Relaxed structures: InAs0.3125P0.6875/In0.6875Al0.3125P on InP(001)

Each layer is strained to the substrate's lattice, and an alloy is one quasirandom cell.

A superlattice of the two layers (Al6As9In42P39), relaxed in r2SCAN:
96
Lattice="8.3226 0 0 0 8.3226 0 0 0 34.8406" pbc="T T T"
In 4.189 0.004 0.759
In 8.293 0.016 0.764
In 0.003 4.142 0.763
In 4.158 4.154 0.789
P 6.237 0.013 2.246
P 6.245 4.146 2.246
As 2.084 0.014 2.281
P 2.078 4.142 2.256
In 6.205 2.074 3.736
In 6.243 6.246 3.689
In 2.123 2.126 3.803
In 2.079 6.191 3.752
P 4.184 2.076 5.285
As 8.304 2.074 5.284
As 4.182 6.245 5.279
As 8.302 6.247 5.281
In 4.165 0.038 6.818
In 4.213 4.121 6.783
In 8.271 4.16 6.822
In -0.001 0 6.859
P 2.09 0.005 8.311
P 6.235 0.004 8.314
As 2.09 4.156 8.3
P 6.232 4.155 8.31
In 2.077 2.045 9.825
In 6.245 2.087 9.778
In 6.24 6.233 9.77
In 2.083 6.277 9.816
P 4.177 2.086 11.252
P 8.306 2.094 11.268
P 4.178 6.232 11.252
P 8.307 6.225 11.269
In 8.269 0.003 12.703
In 4.164 4.159 12.729
In 4.213 8.319 12.685
In 8.32 4.153 12.776
As 2.089 0.003 14.179
P 6.231 0.005 14.204
P 2.107 4.149 14.228
P 6.216 4.15 14.235
In 2.147 2.092 15.728
In 6.179 2.059 15.702
In 2.108 6.219 15.7
In 6.215 6.256 15.669
As 8.319 2.075 17.185
As 8.315 6.247 17.203
P 4.168 1.975 17.275
As 4.17 6.348 17.291
Al 4.159 0.054 18.696
In 4.167 4.115 18.669
In 8.319 4.153 18.726
In 0.006 0.009 18.759
P 2.213 0.019 20.095
P 6.113 0.028 20.08
P 6.226 4.142 20.137
P 2.098 4.152 20.137
In 6.191 6.249 21.533
In 2.124 2.087 21.606
In 6.199 2.082 21.607
In 2.136 6.245 21.57
P 8.306 6.256 22.936
P -0.001 2.075 23.009
P 4.162 2.187 23.139
P 4.185 6.14 23.083
In 8.297 4.192 24.436
In 4.183 8.303 24.445
In 8.296 8.299 24.432
Al 4.18 4.187 24.453
P 2.189 4.272 25.773
P 2.076 8.219 25.838
P 6.242 0 25.932
P 6.127 4.167 25.866
In 2.119 2.09 27.129
Al 6.206 2.085 27.137
Al 2.115 6.241 27.128
Al 6.208 6.242 27.134
P 0 6.221 28.299
P 8.22 2.102 28.391
P 4.162 6.341 28.428
P 4.267 1.984 28.522
In 4.178 4.187 29.836
In 8.305 4.187 29.827
Al 4.181 8.301 29.83
In 8.302 8.299 29.789
P 2.174 8.317 31.145
P 6.147 8.295 31.19
P 2.077 4.165 31.258
P 6.245 4.182 31.29
In 2.098 2.051 32.667
In 6.224 2.058 32.669
In 2.094 6.269 32.683
In 6.231 6.26 32.723
P 4.162 2.083 34.149
P 8.321 2.067 34.112
P 4.154 6.236 34.172
P 0.009 6.252 34.155
